Relaxed surfaces of SbAsAc2 (R-3m)

Miller indices refer to the conventional cell with roughly a = 4.6 Å, c = 22.4 Å. A slab's termination, or an adsorbate's site, needn't be the most stable one. Unless it was free, the lattice is the bulk crystal's, which may come from another functional.

A (10-14) slab (10 Ac, 5 As and 5 Sb atoms), relaxed in r2SCAN+rVV10:
20
Lattice="4.6541 0 0 0 9.3376 0 0 0 29.1029" pbc="T T F"
Sb 2.327 2.369 7.876
Ac 0 4.809 8.005
As 2.327 7.051 8.054
Ac 0 9.285 8.101
As 0 0.037 11.246
Ac 2.327 7.115 11.208
Ac 2.327 2.28 11.281
Sb 0 4.692 11.27
Ac 0 0.106 14.485
As 2.327 2.349 14.551
Ac 0 4.592 14.618
Sb 2.327 7.018 14.551
Sb 0 0.006 17.833
Ac 2.327 2.418 17.821
As 0 4.661 17.857
Ac 2.327 6.92 17.895
Ac 0 4.75 21.002
As 2.327 6.984 21.049
Ac 0 9.227 21.098
Sb 2.327 2.329 21.227
